Relaxed structures: amorphous SiO2/HfO2 with an oxide layer of 75% Pr and 25% Ta

Each slab has the added oxide between SiO2 below and HfO2 above. Learned potentials melted, quenched and relaxed it. DFT then relaxed only its middle, for up to 12 steps.

A slab (Hf24O110Pr6Si24Ta2), relaxed in r2SCAN:
166
Lattice="10.5 0 0 0 10.5 0 0 0 29" pbc="T T F"
O 3.506 0.895 5.039
O 6.03 0.002 5.166
O 0.724 1.404 5.19
O 8.492 1.073 5.267
O 3.828 8.836 5.478
Si 4.524 10.298 5.702
Si 2.151 1.126 5.922
Si 9.848 1.529 6.047
O 1.508 7.546 6.04
Si 7.138 0.727 6.112
O 7.426 4.479 6.096
O 4.62 3.964 6.152
O 1.972 4.996 6.248
O 9.909 5.659 6.33
O 9.697 3.078 6.453
Si 2.565 8.672 6.522
O 1.912 10.171 6.644
O 6.497 2.115 6.683
Si 0.924 6.165 6.714
O 2.488 2.455 6.818
Si 6.124 3.7 6.754
Si 3.104 3.962 6.819
Si 8.919 4.444 6.801
O 4.598 0.019 7.34
O 7.571 10.186 7.296
O 9.974 0.565 7.36
O 3.237 8.404 7.997
Si 8.942 10.105 8.178
O 6.092 4.233 8.298
O 3.309 4.565 8.284
O 0.801 6.593 8.283
O 8.658 4.427 8.42
O 9.435 8.549 8.412
Si 4.135 9.627 8.625
Si 0.042 7.68 9.23
Si 7.339 4.302 9.362
O 5.34 8.92 9.436
O 8.642 0.176 9.641
O 3.44 0.105 9.73
Si 2.897 4.357 9.839
O 2.342 2.809 9.882
O 1.028 8.75 9.961
O 7.416 5.622 10.293
O 7.427 3.037 10.396
O 9.727 6.919 10.36
O 1.663 5.177 10.56
O 5.45 1.519 10.746
O 4.201 4.664 10.741
O 0.864 0.76 10.939
Si 5.662 8.561 11.002
O 7.266 8.792 11.049
Si 4.195 0.583 11.089
Si 8.359 9.984 11.071
Si 1.801 2.027 11.181
Si 8.732 5.98 11.197
O 5.002 7.137 11.339
Si 0.799 9.637 11.324
O 9.645 4.621 11.422
Si 6.798 2.037 11.492
O 9.72 9.473 11.745
Si 0.711 4.737 11.816
O 4.804 9.756 11.842
O 7.703 0.715 11.893
O 3.141 1.478 11.961
Si 4.718 5.628 11.977
O 1.232 3.187 12.217
O 1.771 9.217 12.497
O 6.019 4.934 12.597
O 8.376 6.66 12.576
O 6.506 2.408 13.037
O 0.833 5.734 13.072
O 3.616 5.801 13.13
O 6.119 8.338 13.53
Pr 3.307 8.025 13.786
Pr 6.324 0.06 14.217
Hf 7.772 7.568 14.21
O 3.895 0.621 14.286
Hf 6.516 4.063 14.303
Pr 2.727 2.825 14.447
O 8.416 9.482 14.415
Si 0.616 5.835 14.717
O 0.618 1.812 15.021
O 6.786 5.913 15.07
O 9.602 6.306 15.097
O 8.421 3.725 15.152
O 5.004 3.314 15.29
O 0.873 4.326 15.26
O 1.732 6.858 15.31
Pr 10.286 10.184 15.538
O 4.745 8.887 15.599
O 2.065 9.523 15.643
Ta 3.66 10.471 16.043
Ta 9.943 2.947 16.144
O 5.575 0.787 16.453
O 7.933 7.701 16.471
O 9.148 1.38 16.627
O 3.014 1.77 16.569
Hf 8.141 5.607 16.585
O 6.592 4.283 17.296
Hf 5.359 2.623 17.35
O 9.166 4.186 17.61
O 0.777 3.212 17.704
Pr 1.939 7.643 17.693
Pr 5.714 8.232 17.673
O 0.005 9.242 17.808
O 3.601 9.477 17.842
O 3.822 3.961 17.959
O 10.174 6.458 18.027
O 7.555 9.602 18.228
Hf 8.891 7.993 18.34
Hf 2.477 2.499 18.461
O 4.191 6.791 18.54
O 7.553 6.312 18.604
O 6.852 2.228 18.81
O 4.29 1.518 18.899
Hf 0.196 4.708 19.1
O 1.816 5.954 19.215
Hf 7.285 4.309 19.28
O 1.788 0.898 19.373
Hf 7.314 0.448 19.629
Hf 3.687 5.212 19.564
Hf 0.189 10.242 19.662
Hf 3.628 10.282 19.67
O 9.174 0.969 19.76
O 2.041 3.683 20.042
O 5.507 9.503 19.956
O 9.089 3.973 20.116
O 5.473 4.186 20.085
O 9.218 8.772 20.133
O 1.991 8.992 20.055
O 0.276 5.063 21.723
O 3.761 5.064 21.723
O 7.266 5.063 21.719
O 0.275 10.314 21.726
O 3.77 10.312 21.73
O 7.274 10.313 21.732
O 0.275 2.537 21.925
O 3.773 2.536 21.923
O 7.277 2.538 21.92
O 0.269 7.788 21.918
O 3.769 7.788 21.924
O 7.27 7.787 21.915
Hf 2.023 3.654 22.211
Hf 5.523 3.653 22.204
Hf 9.027 3.652 22.207
Hf 2.019 8.905 22.211
Hf 5.521 8.905 22.214
Hf 9.021 8.905 22.21
Hf 0.275 1.066 23.314
Hf 3.774 1.067 23.314
Hf 7.276 1.07 23.314
Hf 0.269 6.319 23.308
Hf 3.766 6.315 23.308
Hf 7.268 6.317 23.303
O 2.026 2.216 23.741
O 5.527 2.217 23.734
O 9.024 2.217 23.741
O 2.02 5.025 23.685
O 5.516 5.024 23.673
O 9.02 5.026 23.674
O 2.015 7.467 23.738
O 5.521 7.464 23.736
O 9.017 7.467 23.735
O 2.022 10.274 23.686
O 5.523 10.275 23.687
O 9.028 10.274 23.684

A slab (Hf24O110Pr6Si24Ta2), relaxed in r2SCAN:
166
Lattice="10.5 0 0 0 10.5 0 0 0 30" pbc="T T F"
O 4.682 3.587 5.49
O 3.889 1.062 5.574
O 7.399 4.626 5.602
O 5.248 6.187 5.568
O 4.439 8.883 5.664
O 2.062 2.992 5.927
O 0.279 1.008 6.007
Si 5.783 4.693 5.986
Si 3.622 2.554 6.213
O 9.86 3.636 6.178
O 9.553 6.292 6.336
O 8.658 9.953 6.263
Si 5.192 7.603 6.362
Si 4.602 10.347 6.372
O 6.201 0.14 6.539
Si 0.587 2.57 6.499
Si 8.778 4.847 6.503
O 6.732 8.081 6.639
O 0.325 8.695 6.774
Si 10.162 10.208 6.804
Si 7.301 9.563 7.042
Si 10.303 7.266 7.428
O 5.727 4.439 7.578
O 4.367 7.405 7.733
O 3.867 2.398 7.833
O 4.069 10.345 7.917
O 8.222 4.952 8.049
O 1.017 6.368 8.044
O 0.714 2.523 8.114
O 10.142 0.188 8.358
O 7.586 9.566 8.645
Si 6.739 4.906 8.736
O 9.318 7.638 8.672
Si 4.22 1.172 8.859
Si 10.347 1.604 9.126
O 8.825 2.187 9.174
Si 4.479 6.776 9.206
O 5.875 6.033 9.416
O 3.103 6.029 9.607
Si 1.478 6.16 9.587
Si 8.415 8.568 9.619
O 5.589 1.272 9.723
O 6.899 3.811 9.915
O 3.107 0.99 10.023
O 0.824 4.756 10.013
O 4.742 7.967 10.316
Si 8.094 2.89 10.442
O 7.406 7.694 10.507
O 0.464 2.066 10.556
O 0.942 7.349 10.568
O 9.427 9.27 10.665
Si 0.29 3.646 11.037
O 1.277 9.971 10.98
Si 6.057 8.255 11.235
Si 6.1 0.927 11.253
O 9.188 3.784 11.257
Si 0.345 8.696 11.29
Si 2.588 0.323 11.402
O 7.585 1.654 11.378
O 6.378 9.838 11.377
O 3.55 9.759 12.14
O 1.159 3.875 12.367
O 5.292 1.41 12.533
O 2.271 1.481 12.451
O 5.955 7.56 12.701
O 0.022 8.506 12.847
O 5.845 4.114 12.909
Si 1.585 2.612 13.348
O 2.897 7.463 13.339
Pr 9.16 0.082 13.59
Si 3.368 8.994 13.579
Pr 4.54 5.645 13.839
O 0.19 2.028 13.951
Hf 5.928 2.587 14.056
O 7.683 8.905 14.247
Pr 0.748 6.694 14.293
Si 6.212 8.215 14.292
O 4.811 9.067 14.328
O 7.856 2.104 14.44
O 2.618 3.248 14.375
O 2.237 9.807 14.459
O 9.828 4.932 14.656
O 6.129 6.841 15.168
Hf 9.517 3.187 15.314
O 5.115 4.008 15.49
O 5.049 1.423 15.641
O 2.721 5.909 15.612
O 9.932 10.409 15.717
O 0.284 7.994 16.068
Hf 1.343 9.766 16.191
O 6.372 9.489 16.339
Pr 3.008 2.999 16.571
Pr 8.501 8.669 16.738
O 0.368 2.962 16.8
O 2.806 8.543 16.889
O 8.35 3.48 16.963
Ta 5.976 0.626 17.053
Pr 6.491 4.977 17.071
Ta 3.005 6.742 17.251
O 2.022 0.874 17.438
O 8.106 6.545 17.791
O 4.784 6.838 17.881
O 7.825 0.373 17.994
O 5.783 2.49 18.109
O 2.798 4.801 18.085
O 4.643 0.076 18.186
Hf 9.679 3.098 18.494
O 1.643 6.924 18.632
O 10.145 4.963 18.963
O 5.538 4.87 19.304
O 9.085 8.568 19.268
Hf 1.699 1.009 19.37
O 1.139 9.62 19.4
O 1.279 3.013 19.477
O 7.986 3.403 19.639
Hf 8.85 6.572 19.581
Hf 1.613 4.995 19.699
O 6.333 8.697 19.696
O 9.993 1.169 19.76
Hf 8.431 10.36 19.788
Hf 6.15 3.103 19.894
Hf 5.23 6.867 19.864
Hf 5.01 10.083 20.064
O 3.758 8.533 20.224
Hf 1.805 8.065 20.273
O 6.734 0.934 20.518
O 3.422 0.996 20.491
O 3.274 6.146 20.565
O 7.112 6.386 20.577
O 0.232 6.636 20.631
O 1.712 4.86 22.183
O 5.21 4.86 22.182
O 8.706 4.862 22.185
O 1.721 10.11 22.179
O 5.223 10.11 22.184
O 8.717 10.112 22.18
O 1.714 2.14 22.373
O 5.215 2.138 22.38
O 8.714 2.142 22.376
O 1.715 7.389 22.377
O 5.217 7.389 22.379
O 8.716 7.39 22.378
Hf 3.464 1.026 22.663
Hf 6.965 1.025 22.666
Hf 10.464 1.027 22.659
Hf 3.465 6.276 22.664
Hf 6.964 6.275 22.667
Hf 10.464 6.276 22.666
Hf 1.712 3.611 23.766
Hf 5.211 3.613 23.768
Hf 8.711 3.612 23.77
Hf 1.718 8.864 23.765
Hf 5.22 8.863 23.769
Hf 8.718 8.863 23.766
O 3.46 4.91 24.14
O 6.955 4.907 24.143
O 10.457 4.907 24.139
O 3.469 10.162 24.14
O 6.97 10.159 24.142
O 10.467 10.159 24.132
O 3.459 2.468 24.189
O 6.963 2.465 24.194
O 10.464 2.464 24.19
O 3.467 7.719 24.189
O 6.969 7.715 24.194
O 10.469 7.717 24.193

A slab (Hf24O110Pr6Si24Ta2), relaxed in r2SCAN:
166
Lattice="10.5 0 0 0 10.5 0 0 0 30" pbc="T T F"
O 6.337 0.711 5.539
O 6.951 3.549 5.469
O 4.456 2.57 5.84
O 8.089 6.135 5.795
O 9.718 8.455 5.852
Si 6.037 2.273 5.981
O 7.079 8.586 6.021
O 1.895 8.942 6.003
O 0.237 0.528 6.146
Si 7.242 4.876 6.441
Si 8.378 7.651 6.387
Si 0.393 9.435 6.445
O 2.039 2.406 6.476
O 3.613 6.975 6.531
O 4.548 9.423 6.51
Si 6.135 9.835 6.46
O 5.799 5.492 6.835
Si 3.227 8.515 6.858
O 9.952 2.892 6.967
Si 0.662 1.818 7.052
Si 3.451 2.865 7.095
O 3.433 4.455 7.377
Si 4.321 5.8 7.401
O 6.229 2.314 7.578
O 8.01 4.345 7.786
O 8.595 7.397 7.974
O 6.647 10.227 7.958
O 0.296 9.447 8.058
Si 8.977 3.139 8.25
O 2.76 8.645 8.432
O 3.767 2.085 8.513
Si 6.831 1.205 8.579
O 0.946 1.65 8.663
O 8.358 1.677 8.681
O 4.397 6.359 8.898
Si 1.286 8.733 9.12
O 0.512 7.299 9.296
Si 9.336 7.479 9.441
O 9.731 3.6 9.624
O 5.873 1.251 9.928
Si 4.356 1.83 9.985
Si 1.622 1.798 10.108
O 8.969 8.841 10.19
O 8.723 6.239 10.319
O 2.073 3.352 10.42
O 3.036 0.987 10.53
Si 4.601 6.487 10.507
O 1.315 9.562 10.478
O 6.095 5.89 10.814
O 4.53 3.078 11.034
O 0.37 1.633 11.122
Si 9.786 2.939 11.108
O 4.289 7.922 11.094
O 3.502 5.472 11.216
O 8.463 2.129 11.469
Si 3.153 3.952 11.479
Si 7.589 6.059 11.456
Pr 9.35 10.282 11.848
Pr 2.958 9.464 12.096
O 10.367 3.886 12.289
O 7.878 4.745 12.369
O 7.6 7.436 12.376
O 7.124 0.351 12.741
Pr 6.527 2.753 12.651
O 4.54 0.486 12.889
O 2.832 3.622 13.018
O 0.927 9.822 13.233
Si 5.854 10.385 13.599
Si 6.775 7.481 13.778
O 5.696 8.75 13.851
Ta 9.49 4.185 13.959
O 5.949 6.137 13.965
O 9.26 0.161 14.317
O 8.131 2.931 14.372
O 9.463 5.998 14.464
O 4.968 3.421 14.63
Si 3.302 3.631 14.609
Si 0.207 9.966 14.692
O 7.786 7.88 15.008
O 6.07 0.484 15.13
O 0.191 3.5 15.152
O 10.397 8.421 15.171
O 3.087 4.993 15.449
O 2.736 2.39 15.509
Si 9.275 7.288 15.483
Hf 8.076 1.119 15.719
O 0.915 0.41 15.785
Hf 5.398 5.309 15.783
O 4.445 6.948 16.277
Pr 5.513 8.852 16.583
Hf 0.948 2.234 16.698
O 7.008 5.781 16.747
Pr 4.707 1.946 16.872
O 6.958 2.358 16.882
O 7.976 9.938 16.875
O 9.447 6.839 17.002
O 3.76 10.281 17.013
O 9.442 1.923 17.06
O 4.808 4.311 17.617
Pr 2.878 5.928 17.747
O 1.417 3.872 17.929
O 1.443 7.893 18.229
O 1.447 0.906 18.297
Hf 8.087 6.198 18.426
O 6.657 7.832 18.402
O 6.236 0.502 18.478
Hf 2.603 9.582 18.488
Hf 8.065 2.316 18.631
O 4.04 8.127 18.62
O 7.471 4.227 18.783
Hf 7.855 9.533 18.828
O 4.497 2.416 19.377
O 9.856 5.682 19.404
O 8.952 0.505 19.516
O 9.028 8.079 19.473
O 9.788 2.795 19.565
Hf 5.593 4.238 19.622
Hf 0.673 4.191 19.802
O 4.353 5.789 19.764
Hf 0.397 7.508 19.88
Hf 0.364 0.989 19.983
Hf 5.362 7.531 19.99
O 3.829 10.284 19.983
Ta 5.317 0.853 20.107
O 1.227 9.52 20.31
O 6.801 2.342 20.419
O 1.665 5.954 20.394
O 6.813 6.087 20.357
O 1.619 2.486 20.525
O 6.538 9.502 20.482
O 0.327 0.744 22.078
O 5.575 0.744 22.085
O 0.327 4.245 22.08
O 5.576 4.244 22.086
O 0.327 7.743 22.08
O 5.577 7.743 22.085
O 2.854 0.739 22.28
O 8.102 0.739 22.281
O 2.854 4.239 22.279
O 8.103 4.24 22.28
O 2.855 7.739 22.277
O 8.104 7.738 22.281
Hf 1.741 2.489 22.563
Hf 6.99 2.489 22.569
Hf 1.741 5.989 22.563
Hf 6.99 5.989 22.569
Hf 1.742 9.489 22.564
Hf 6.991 9.488 22.57
Hf 4.327 0.738 23.67
Hf 9.579 0.738 23.664
Hf 4.326 4.238 23.669
Hf 9.578 4.239 23.665
Hf 4.326 7.737 23.668
Hf 9.579 7.737 23.667
O 0.373 2.49 24.035
O 5.622 2.491 24.043
O 0.374 5.992 24.037
O 5.622 5.992 24.043
O 0.373 9.493 24.037
O 5.622 9.491 24.041
O 3.181 2.49 24.091
O 8.434 2.489 24.091
O 3.181 5.989 24.09
O 8.433 5.988 24.094
O 3.182 9.489 24.092
O 8.434 9.489 24.092

A slab (Hf24O110Pr6Si24Ta2), relaxed in r2SCAN:
166
Lattice="10.5 0 0 0 10.5 0 0 0 30" pbc="T T F"
O 7.549 8.555 5.44
O 9.002 6.321 5.621
O 10.416 8.448 5.577
O 5.518 10.246 5.784
O 6.22 2.295 5.971
Si 8.935 7.883 5.981
O 3.552 1.296 6.081
O 8.865 1.651 6.165
O 2.024 6.709 6.234
O 2.268 9.375 6.193
O 0.997 1.225 6.31
O 8.237 4.099 6.431
O 0.493 4.634 6.38
Si 5.123 1.172 6.462
Si 1.264 8.144 6.48
Si 6.49 9.203 6.519
Si 9.44 5.14 6.649
Si 2.34 0.419 6.715
Si 7.66 2.62 6.683
Si 10.136 1.412 7.135
Si 1.809 5.321 7.1
O 3.163 4.462 7.402
O 5.609 8.139 7.374
O 8.773 8.165 7.589
O 7.305 10.165 7.567
O 9.89 0.076 8.013
O 0.75 8.021 8.029
O 5.156 1.197 8.099
O 9.471 5.821 8.127
O 10.246 2.674 8.163
O 2.434 0.303 8.325
O 7.465 2.416 8.288
Si 8.641 9.618 8.291
O 1.423 5.681 8.653
O 5.323 3.706 8.8
Si 4.047 4.688 8.794
O 4.529 6.225 8.806
Si 0.167 6.698 8.826
Si 5.025 7.752 8.85
Si 6.013 2.256 8.996
O 3.753 8.69 9.267
Si 2.961 10.047 9.622
Si 10.335 2.825 9.841
O 6.198 7.771 9.923
O 8.592 9.356 9.871
O 3.387 4.408 10.201
O 9.546 4.144 10.284
O 10.109 6.778 10.337
O 3.913 0.497 10.503
O 1.317 2.934 10.471
O 1.644 9.74 10.482
O 5.978 2.043 10.635
O 9.624 1.581 10.665
O 7.612 5.714 10.658
O 6.348 10.099 10.912
Si 9.208 5.534 11.009
Si 6.603 6.847 11.187
Si 7.76 9.455 11.229
Si 5.266 0.714 11.31
Si 2.421 3.777 11.36
O 7.538 8.005 11.987
O 5.431 6.274 12.08
Si 1.515 9.686 12.086
Si 9.692 1.052 12.202
O 3.371 2.819 12.242
O 1.996 5.067 12.232
O 8.673 10.241 12.325
O 0.932 8.274 12.503
O 0.64 0.452 12.603
O 9.346 5.644 12.589
O 2.988 9.65 12.738
O 5.147 0.589 12.927
Pr 5.145 4.114 12.869
O 9.243 2.135 13.3
Pr 2.705 6.82 13.478
Pr 9.511 7.67 13.545
Si 4.253 9.92 13.721
O 4.832 8.458 13.98
O 7.024 3.991 14.241
O 4.197 5.333 14.573
Ta 8.551 3.15 14.803
O 0.825 6.951 14.89
O 3.662 0.089 15.062
Pr 6.258 7.014 15.388
O 9.721 4.355 15.581
O 8.653 7.023 15.562
O 8.034 2.044 16.13
Hf 10.354 6.098 16.344
O 4.812 2.091 16.624
Pr 3.882 4.284 16.723
O 6.171 8.84 16.703
Ta 3.602 0.614 16.857
O 1.632 5.384 17.008
O 5.866 5.544 17
O 2.172 1.776 17.082
O 2.468 9.679 17.558
Pr 6.75 2.02 18.159
O 4.839 0.15 18.434
O 10.339 7.003 18.395
O 7.843 4.078 18.536
Hf 6.277 8.882 18.601
O 0.016 3.757 18.749
O 0.208 0.307 18.779
O 2.585 3.768 18.776
O 5.198 3.825 18.78
O 5.044 7.211 18.816
Hf 1.213 2.141 18.89
O 2.328 7.224 18.925
Hf 1.283 8.927 18.932
Hf 6.463 5.528 19.003
O 7.625 7.398 18.983
Hf 1.392 5.418 19.062
O 7.726 10.244 19.078
O 2.728 1.733 20.137
Hf 9.246 0.383 20.231
O 8.082 2.031 20.187
Hf 9.048 3.774 20.189
Hf 9.185 7.059 20.203
Hf 3.956 3.676 20.309
Hf 3.809 7.242 20.323
Hf 4.08 0.258 20.363
O 2.639 9.236 20.359
O 2.783 5.438 20.584
O 7.972 5.484 20.591
O 10.212 8.904 20.571
O 0.053 2.034 20.721
O 0.028 5.546 20.68
O 5.281 9.033 20.697
O 5.208 1.953 20.769
O 5.262 5.485 20.751
O 4.092 0.242 22.396
O 9.343 0.241 22.388
O 4.087 3.746 22.398
O 9.339 3.749 22.388
O 4.088 7.242 22.398
O 9.34 7.241 22.388
O 1.37 0.238 22.587
O 6.617 0.24 22.589
O 1.367 3.737 22.59
O 6.614 3.741 22.593
O 1.367 7.237 22.592
O 6.616 7.24 22.594
Hf 0.257 1.986 22.872
Hf 5.504 1.99 22.882
Hf 0.254 5.488 22.875
Hf 5.502 5.491 22.883
Hf 0.257 8.986 22.873
Hf 5.505 8.991 22.881
Hf 2.839 0.236 23.979
Hf 8.093 0.239 23.974
Hf 2.838 3.736 23.982
Hf 8.092 3.74 23.976
Hf 2.839 7.236 23.982
Hf 8.093 7.238 23.977
O 9.387 1.992 24.342
O 9.385 5.493 24.349
O 9.387 8.989 24.344
O 1.693 1.985 24.403
O 4.135 1.99 24.353
O 6.948 1.989 24.403
O 1.692 5.485 24.405
O 4.133 5.491 24.356
O 6.945 5.49 24.406
O 1.693 8.988 24.404
O 4.135 8.989 24.353
O 6.947 8.992 24.404

A slab (Hf24O110Pr6Si24Ta2), relaxed in r2SCAN:
166
Lattice="10.5 0 0 0 10.5 0 0 0 30" pbc="T T F"
O 5.884 4.93 5.439
O 6.747 2.186 5.526
O 7.482 9.965 5.592
O 4.007 6.961 5.724
O 6.456 7.503 5.737
O 4.28 2.982 5.888
O 2.08 8.963 5.932
O 2.395 1.121 6.008
Si 5.82 3.424 6.095
O 1.711 3.65 6.092
O 1.597 6.34 6.061
Si 5.43 6.338 6.167
Si 7.099 0.85 6.392
Si 2.645 7.499 6.413
Si 7.484 8.54 6.404
Si 2.865 2.581 6.529
O 9.919 5.189 6.511
O 8.898 7.745 6.45
Si 1.023 4.974 6.703
Si 1.762 10.338 6.762
O 0.201 0.15 7.092
O 5.765 0.5 7.292
Si 9.241 6.435 7.34
O 8.332 1.097 7.412
O 6.34 3.605 7.636
O 5.428 6.012 7.782
O 7.943 5.783 8.032
O 2.886 7.628 8.018
O 7.07 8.876 7.952
O 3.097 2.569 8.128
Si 9.657 0.679 8.222
O 2.472 10.2 8.206
O 1.308 4.886 8.305
Si 6.574 5.019 8.419
O 10.321 6.966 8.462
Si 6.027 9.979 8.542
Si 3.154 8.936 8.94
O 10.076 2.051 9.017
O 4.735 9.194 9.07
Si 0.336 5.645 9.324
O 9.502 10.056 9.347
Si 3.704 2.837 9.617
O 9.634 4.625 9.704
O 6.723 0.203 9.794
O 5.193 2.219 9.897
O 3.822 4.42 9.981
O 6.344 4.993 10.01
Si 9.424 3.054 10.116
O 7.864 2.61 10.269
O 1.234 6.168 10.535
O 2.651 8.518 10.459
Si 6.58 1.637 10.562
O 2.734 2.128 10.697
Si 10.016 9.954 10.888
Si 5.002 5.024 10.956
O 0.03 8.421 10.994
O 0.878 0.332 11.072
Si 1.4 7.647 11.119
O 10.27 2.981 11.472
O 4.774 6.467 11.667
Si 2.032 1.157 11.786
O 8.943 10.336 11.96
O 6.413 1.328 12.132
O 5.096 4.065 12.28
O 3.183 0.218 12.444
Pr 4.315 8.601 12.627
O 1.828 7.372 12.674
Si 0.358 3.277 12.947
O 1.575 2.143 13.034
O 9.834 6.621 13.03
O 1.126 4.721 13.117
O 7.153 5.855 13.26
Pr 4.631 1.914 13.475
Si 0.848 6.275 13.526
Si 8.405 6.707 13.831
Pr 7.858 0.081 13.89
Hf 5.278 5.506 13.852
O 9.646 3.098 13.959
O 7.84 8.208 14.087
O 4.153 7.129 14.303
O 5.397 10.255 14.318
O 4.507 3.804 14.808
O 6.961 2.414 15.075
O 1.197 6.562 15.073
O 8.806 6.08 15.289
O 9.7 0.829 15.405
O 5.942 5.42 15.807
Hf 9.074 2.81 15.869
Ta 5.85 3.463 16.235
O 10.419 4.114 16.428
Pr 3.006 7.773 16.376
O 7.451 9.897 16.375
Hf 5.346 10.245 16.388
O 4.698 1.823 16.457
Pr 7.339 7.474 16.612
O 9.863 8.229 16.572
O 3.235 10.048 16.592
Hf 10.338 6.085 16.688
O 5.169 8.305 16.653
O 7.665 3.937 16.947
Hf 9.511 10.095 16.963
O 8.55 1.576 17.593
Pr 2.501 1.452 17.727
O 1.514 6.593 17.963
O 8.877 6.137 18.075
O 0.699 10.489 18.168
O 5.623 3.542 18.307
O 6.281 6.475 18.527
O 5.836 10.408 18.539
O 0.919 2.963 18.563
Hf 7.521 4.854 18.733
O 8.811 9.681 19.026
Hf 7.695 0.831 19.134
O 3.833 1.425 19.689
O 3.707 8.227 19.657
O 8.87 3.864 19.761
O 3.589 5.501 19.899
Hf 1.882 6.576 19.881
Ta 0.019 3.07 20.13
Hf 4.971 3.051 20.134
Hf 5.177 6.719 20.097
Hf 4.735 9.915 20.106
Hf 0.048 10.198 20.067
O 9.259 1.392 20.276
O 1.071 8.424 20.54
O 1.157 1.377 20.645
O 6.336 1.626 20.556
O 6.233 4.838 20.569
O 0.991 4.85 20.573
O 6.125 8.533 20.631
O 5.076 3.168 22.244
O 5.078 6.669 22.238
O 10.327 6.667 22.24
O 5.08 10.179 22.242
O 10.329 10.181 22.24
O 10.325 3.169 22.25
O 2.349 3.168 22.444
O 7.601 3.172 22.447
O 2.349 6.665 22.428
O 7.6 6.673 22.435
O 2.353 10.172 22.431
O 7.603 10.175 22.438
Hf 1.233 1.419 22.73
Hf 6.485 1.422 22.732
Hf 1.233 4.916 22.729
Hf 6.485 4.921 22.727
Hf 1.237 8.419 22.717
Hf 6.488 8.423 22.725
Hf 3.82 3.166 23.827
Hf 9.069 3.171 23.833
Hf 3.818 6.666 23.817
Hf 9.069 6.672 23.822
Hf 3.819 10.168 23.822
Hf 9.072 10.172 23.825
O 5.109 1.42 24.201
O 10.361 1.418 24.204
O 5.109 4.92 24.194
O 10.36 4.923 24.201
O 2.67 8.416 24.242
O 5.109 8.42 24.189
O 10.361 8.423 24.184
O 2.67 1.414 24.256
O 7.921 1.421 24.261
O 2.671 4.921 24.253
O 7.919 4.927 24.255
O 7.922 8.422 24.253
